Relaxed structures: AlP

Films of AlP with (11-20) faces were cut to different thicknesses. Each has the bulk's composition, and bare surfaces. The in-plane lattice was held at the bulk's, and all atoms relaxed.

AlP (P63/mmc), relaxed in r2SCAN-L (VASP):
{"group": "P6_3/mmc", "cell": {"a": 3.587, "c": 5.699}, "sites": [["Al", "2a", 0, 0, 0], ["P", "2c", "1/3", "2/3", 0.25]]}

The (11-20) surface of AlP (P63/mmc), 5.4 Å film, relaxed in r2SCAN (VASP):
12
Lattice="5.6978 0 0 0 6.2236 0 0 0 16.5779" pbc="T T F"
P 4.273 1.304 6.171
P 1.424 4.919 6.171
Al 0 3.112 6.715
Al 2.849 3.112 6.715
Al 0 0 8.289
Al 2.849 0 8.289
P 1.424 1.942 8.289
P 4.273 4.282 8.289
Al 0 3.112 9.863
Al 2.849 3.112 9.863
P 4.273 1.304 10.407
P 1.424 4.919 10.407

The (11-20) surface of AlP (P63/mmc), 5.4 Å film, relaxed in PBEsol (VASP):
12
Lattice="5.7478 0 0 0 6.1905 0 0 0 16.5779" pbc="T T F"
P 4.311 1.257 6.221
P 1.437 4.933 6.221
Al 0 3.095 6.726
Al 2.874 3.095 6.726
Al 0 0 8.289
Al 2.874 0 8.289
P 1.437 1.934 8.289
P 4.311 4.257 8.289
Al 0 3.095 9.852
Al 2.874 3.095 9.852
P 4.311 1.257 10.357
P 1.437 4.933 10.357

The (11-20) surface of AlP (P63/mmc), 5.4 Å film, relaxed in LDA (GPAW):
12
Lattice="5.7084 0 0 0 6.1608 0 0 0 16.5779" pbc="T T F"
P 4.281 1.247 6.239
P 1.427 4.914 6.239
Al 0 3.08 6.733
Al 2.854 3.08 6.733
Al 0 0 8.289
Al 2.854 0 8.289
P 1.427 1.927 8.289
P 4.281 4.234 8.289
Al 0 3.08 9.845
Al 2.854 3.08 9.845
P 4.281 1.247 10.339
P 1.427 4.914 10.339

The (11-20) surface of AlP (P63/mmc), 7.2 Å film, relaxed in r2SCAN (VASP):
16
Lattice="5.6978 0 0 0 6.2236 0 0 0 18.3669" pbc="T T F"
P 4.273 1.556 5.405
P 1.424 4.668 5.405
Al 0 0 6.645
Al 2.849 0 6.645
Al 0 3.112 6.645
Al 2.849 3.112 6.645
P 1.424 1.556 7.881
P 4.273 4.668 7.881
P 4.273 1.556 10.486
P 1.424 4.668 10.486
Al 0 0 11.721
Al 2.849 0 11.721
Al 0 3.112 11.721
Al 2.849 3.112 11.721
P 1.424 1.556 12.962
P 4.273 4.668 12.962

The (11-20) surface of AlP (P63/mmc), 7.2 Å film, relaxed in PBEsol (VASP):
16
Lattice="5.7478 0 0 0 6.1905 0 0 0 18.3669" pbc="T T F"
P 4.311 1.548 5.861
P 1.437 4.643 5.861
Al 0 0 7.125
Al 2.874 0 7.125
Al 0 3.095 7.125
Al 2.874 3.095 7.125
P 1.437 1.548 8.361
P 4.311 4.643 8.361
P 4.311 1.548 10.005
P 1.437 4.643 10.005
Al 0 0 11.242
Al 2.874 0 11.242
Al 0 3.095 11.242
Al 2.874 3.095 11.242
P 1.437 1.548 12.506
P 4.311 4.643 12.506

The (11-20) surface of AlP (P63/mmc), 7.2 Å film, relaxed in LDA (GPAW):
16
Lattice="5.7084 0 0 0 6.1608 0 0 0 18.3669" pbc="T T F"
P 4.281 1.54 5.887
P 1.427 4.621 5.887
Al 0 0 7.135
Al 2.854 0 7.135
Al 0 3.08 7.135
Al 2.854 3.08 7.135
P 1.427 1.54 8.361
P 4.281 4.621 8.361
P 4.281 1.54 10.006
P 1.427 4.621 10.006
Al 0 0 11.232
Al 2.854 0 11.232
Al 0 3.08 11.232
Al 2.854 3.08 11.232
P 1.427 1.54 12.48
P 4.281 4.621 12.48

The (11-20) surface of AlP (P63/mmc), 7.2 Å film, relaxed in OFR2 (VASP):
16
Lattice="5.715 0 0 0 6.2242 0 0 0 18.3669" pbc="T T F"
P 4.286 1.556 5.573
P 1.429 4.668 5.573
Al 0 0 6.829
Al 2.858 0 6.829
Al 0 3.112 6.829
Al 2.858 3.112 6.829
P 1.429 1.556 8.077
P 4.286 4.668 8.077
P 4.286 1.556 10.29
P 1.429 4.668 10.29
Al 0 0 11.538
Al 2.858 0 11.538
Al 0 3.112 11.538
Al 2.858 3.112 11.538
P 1.429 1.556 12.794
P 4.286 4.668 12.794

The (11-20) surface of AlP (P63/mmc), 8.9 Å film, relaxed in r2SCAN (VASP):
20
Lattice="5.6978 0 0 0 6.2236 0 0 0 20.1559" pbc="T T F"
P 4.273 1.277 6.199
P 1.424 4.947 6.199
Al 0 3.112 6.842
Al 2.849 3.112 6.842
Al 0 0 8.129
Al 2.849 0 8.129
P 1.424 1.987 8.374
P 4.273 4.237 8.374
P 4.273 1.047 10.078
Al 0 3.112 10.078
Al 2.849 3.112 10.078
P 1.424 5.177 10.078
P 1.424 1.987 11.782
P 4.273 4.237 11.782
Al 0 0 12.027
Al 2.849 0 12.027
Al 0 3.112 13.313
Al 2.849 3.112 13.313
P 4.273 1.277 13.957
P 1.424 4.947 13.957

The (11-20) surface of AlP (P63/mmc), 8.9 Å film, relaxed in PBEsol (VASP):
20
Lattice="5.7478 0 0 0 6.1905 0 0 0 20.1559" pbc="T T F"
P 4.311 1.245 6.237
P 1.437 4.945 6.237
Al 0 3.095 6.863
Al 2.874 3.095 6.863
Al 0 0 8.132
Al 2.874 0 8.132
P 1.437 1.965 8.392
P 4.311 4.225 8.392
P 4.311 1.042 10.078
Al 0 3.095 10.078
Al 2.874 3.095 10.078
P 1.437 5.148 10.078
P 1.437 1.965 11.764
P 4.311 4.225 11.764
Al 0 0 12.024
Al 2.874 0 12.024
Al 0 3.095 13.293
Al 2.874 3.095 13.293
P 4.311 1.245 13.918
P 1.437 4.945 13.918

The (11-20) surface of AlP (P63/mmc), 8.9 Å film, relaxed in LDA (GPAW):
20
Lattice="5.7084 0 0 0 6.1608 0 0 0 20.1559" pbc="T T F"
P 4.281 1.238 6.262
P 1.427 4.923 6.262
Al 0 3.08 6.871
Al 2.854 3.08 6.871
Al 0 0 8.147
Al 2.854 0 8.147
P 1.427 1.956 8.397
P 4.281 4.205 8.397
P 4.281 1.041 10.078
Al 0 3.08 10.078
Al 2.854 3.08 10.078
P 1.427 5.12 10.078
P 1.427 1.956 11.759
P 4.281 4.205 11.759
Al 0 0 12.009
Al 2.854 0 12.009
Al 0 3.08 13.285
Al 2.854 3.08 13.285
P 4.281 1.238 13.894
P 1.427 4.923 13.894

The (11-20) surface of AlP (P63/mmc), 10.7 Å film, relaxed in r2SCAN (VASP):
24
Lattice="5.6978 0 0 0 6.2236 0 0 0 21.9448" pbc="T T F"
P 4.273 1.314 6.156
P 1.424 4.91 6.156
Al 0 3.112 6.941
Al 2.849 3.112 6.941
Al 0 0 7.957
Al 2.849 0 7.957
P 1.424 1.961 8.458
P 4.273 4.263 8.458
P 4.273 1.064 9.951
P 1.424 5.159 9.951
Al 0 3.112 10.286
Al 2.849 3.112 10.286
Al 0 0 11.659
Al 2.849 0 11.659
P 1.424 2.048 11.994
P 4.273 4.176 11.994
P 4.273 1.151 13.487
P 1.424 5.072 13.487
Al 0 3.112 13.988
Al 2.849 3.112 13.988
Al 0 0 15.004
Al 2.849 0 15.004
P 1.424 1.798 15.789
P 4.273 4.426 15.789

The (11-20) surface of AlP (P63/mmc), 10.7 Å film, relaxed in PBEsol (VASP):
24
Lattice="5.7478 0 0 0 6.1905 0 0 0 21.9448" pbc="T T F"
P 4.311 1.297 6.185
P 1.437 4.893 6.185
Al 0 3.095 6.994
Al 2.874 3.095 6.994
Al 0 0 7.948
Al 2.874 0 7.948
P 1.437 1.931 8.509
P 4.311 4.259 8.509
P 4.311 1.065 9.931
P 1.437 5.126 9.931
Al 0 3.095 10.315
Al 2.874 3.095 10.315
Al 0 0 11.63
Al 2.874 0 11.63
P 1.437 2.03 12.014
P 4.311 4.16 12.014
P 4.311 1.164 13.436
P 1.437 5.027 13.436
Al 0 3.095 13.997
Al 2.874 3.095 13.997
Al 0 0 14.951
Al 2.874 0 14.951
P 1.437 1.798 15.76
P 4.311 4.393 15.76

The (11-20) surface of AlP (P63/mmc), 10.7 Å film, relaxed in LDA (GPAW):
24
Lattice="5.7084 0 0 0 6.1608 0 0 0 21.9448" pbc="T T F"
P 4.281 1.283 6.221
P 1.427 4.878 6.221
Al 0 3.08 6.999
Al 2.854 3.08 6.999
Al 0 0 7.981
Al 2.854 0 7.981
P 1.427 1.929 8.511
P 4.281 4.232 8.511
P 4.281 1.057 9.944
P 1.427 5.104 9.944
Al 0 3.08 10.306
Al 2.854 3.08 10.306
Al 0 0 11.639
Al 2.854 0 11.639
P 1.427 2.024 12.001
P 4.281 4.137 12.001
P 4.281 1.152 13.433
P 1.427 5.009 13.433
Al 0 3.08 13.964
Al 2.854 3.08 13.964
Al 0 0 14.945
Al 2.854 0 14.945
P 1.427 1.797 15.724
P 4.281 4.363 15.724
